Relaxed structures: P-3m1 Ag2F(01-11) on Pm-3m TiRu(110)

3 cells of Ag2F(01-11) on 4 of TiRu(110), with [1-101] along [1-12]; the film is strained by −2.2% and −2.7% in the plane and +3.5% along its normal. The learned potential PET-MAD placed the film on the substrate, for up to three pairs of terminations. DFT then relaxed up to 6 Å on each side of the interface, with the rest of the substrate held and the rest of the film rigid, and the same atoms of each slab alone.

The interface (30 Ag, 15 F, 24 Ru and 24 Ti atoms), relaxed in r2SCAN+rVV10:
93
Lattice="6.1272 4.3326 0 -6.1272 4.3326 0 0 0 38.4" pbc="T T F"
Ti -3.058 2.167 7.526
Ti 0.006 2.167 7.526
Ti -3.058 6.499 7.526
Ti 0.006 6.499 7.526
Ru -4.587 4.33 7.692
Ru -1.523 4.33 7.692
Ru 1.541 4.33 7.692
Ru 4.604 4.33 7.692
Ru -1.529 2.165 9.72
Ru 1.534 2.165 9.72
Ti -6.123 4.332 9.654
Ti -3.059 4.332 9.654
Ti 0.004 4.332 9.654
Ti 3.068 4.332 9.654
Ru -1.529 6.498 9.72
Ru 1.534 6.498 9.72
Ti -0.002 2.166 11.866
Ti 3.062 2.166 11.866
Ru -4.594 4.332 11.891
Ru -1.531 4.332 11.891
Ru 1.533 4.332 11.891
Ru 4.597 4.332 11.891
Ti -0.002 6.498 11.866
Ti 3.062 6.498 11.866
Ru -1.528 2.168 14.01
Ru 1.533 2.162 14.014
Ti -6.124 4.332 14.048
Ti -3.064 4.332 14.039
Ti 0.003 4.332 14.039
Ti 3.067 4.332 14.037
Ru -1.528 6.496 14.01
Ru 1.532 6.503 14.014
Ru 1.546 4.332 16.15
Ti -3.064 2.169 16.209
Ti -0.004 2.182 16.213
Ru -4.603 4.332 16.203
Ru -1.529 4.332 16.173
Ru 4.606 4.331 16.176
Ti -3.064 6.495 16.209
Ti -0.004 6.481 16.214
Ru -1.576 2.186 18.217
Ru 1.49 2.252 18.174
Ru 1.491 6.412 18.175
Ru -1.577 6.477 18.219
Ti 3.114 4.332 18.337
Ti -2.939 4.332 18.369
Ti 6.123 4.331 18.481
Ti 0.042 4.331 18.581
F 0.628 1.193 20.007
F 0.624 7.467 20.01
F 0.329 4.323 20.502
Ag 2.392 2.896 20.753
Ag 2.388 5.754 20.753
Ag -1.48 2.824 20.958
Ag 4.674 4.324 20.973
Ag -1.479 5.82 20.958
Ag -3.74 4.325 21.142
F 1.265 2.842 22.862
F 1.266 5.804 22.864
F -4.862 4.325 23.218
Ag 3.149 4.329 23.35
Ag -0.613 1.436 23.352
Ag -2.93 2.861 23.427
Ag -0.586 4.319 23.366
Ag -2.931 5.8 23.426
Ag -0.611 7.201 23.352
Ag 0.296 2.853 25.728
Ag -5.831 4.297 25.728
Ag 0.296 5.741 25.728
Ag -2.061 1.479 25.777
F -3.947 2.888 25.762
Ag 4.066 2.923 25.777
F 2.181 4.332 25.762
Ag -2.061 4.367 25.777
F -3.947 5.776 25.762
Ag 1.227 1.453 28.171
Ag -1.134 2.898 28.178
F 3.131 2.897 28.195
F -2.996 4.342 28.195
Ag 1.227 4.341 28.171
Ag 4.993 4.342 28.178
Ag -1.134 5.786 28.178
F 3.131 5.786 28.195
Ag 1.227 7.23 28.171
Ag -0.322 1.451 30.591
Ag 2.078 2.901 30.583
Ag -4.049 4.346 30.583
Ag -0.322 4.34 30.591
Ag 2.078 5.79 30.583
Ag -0.322 7.228 30.591
F -2.19 2.9 30.904
F 3.938 4.344 30.904
F -2.19 5.788 30.904

The strained slab of P-3m1 Ag2F(01-11) alone (30 Ag and 15 F atoms), relaxed in r2SCAN+rVV10:
45
Lattice="6.1272 4.3326 0 -6.1272 4.3326 0 0 0 24" pbc="T T F"
F 0.435 1.43 6.89
F 0.434 4.319 6.889
F 0.435 7.207 6.89
Ag -1.445 2.873 7.191
Ag 2.282 2.875 7.218
Ag -3.845 4.319 7.219
Ag 4.683 4.318 7.191
Ag -1.445 5.762 7.191
Ag 2.281 5.763 7.218
Ag -0.63 1.427 9.58
Ag -2.967 2.879 9.592
F 1.245 2.875 9.585
F -4.882 4.32 9.585
Ag -0.63 4.316 9.58
Ag 3.16 4.324 9.591
Ag -2.967 5.768 9.592
F 1.245 5.764 9.585
Ag -0.63 7.204 9.58
Ag -2.068 1.476 12.022
Ag 0.29 2.85 11.973
F -3.953 2.885 12.007
Ag 4.06 2.92 12.022
Ag -5.838 4.294 11.973
F 2.174 4.329 12.007
Ag -2.068 4.364 12.022
Ag 0.29 5.738 11.973
F -3.953 5.773 12.007
Ag 1.22 1.45 14.416
Ag -1.141 2.895 14.423
F 3.124 2.894 14.44
F -3.003 4.339 14.44
Ag 1.22 4.338 14.416
Ag 4.986 4.339 14.423
Ag -1.141 5.783 14.423
F 3.124 5.783 14.44
Ag 1.22 7.227 14.416
Ag -0.328 1.448 16.837
Ag 2.072 2.898 16.828
Ag -4.055 4.343 16.828
Ag -0.328 4.337 16.837
Ag 2.072 5.787 16.828
Ag -0.328 7.225 16.837
F -2.196 2.897 17.149
F 3.931 4.341 17.149
F -2.196 5.785 17.149
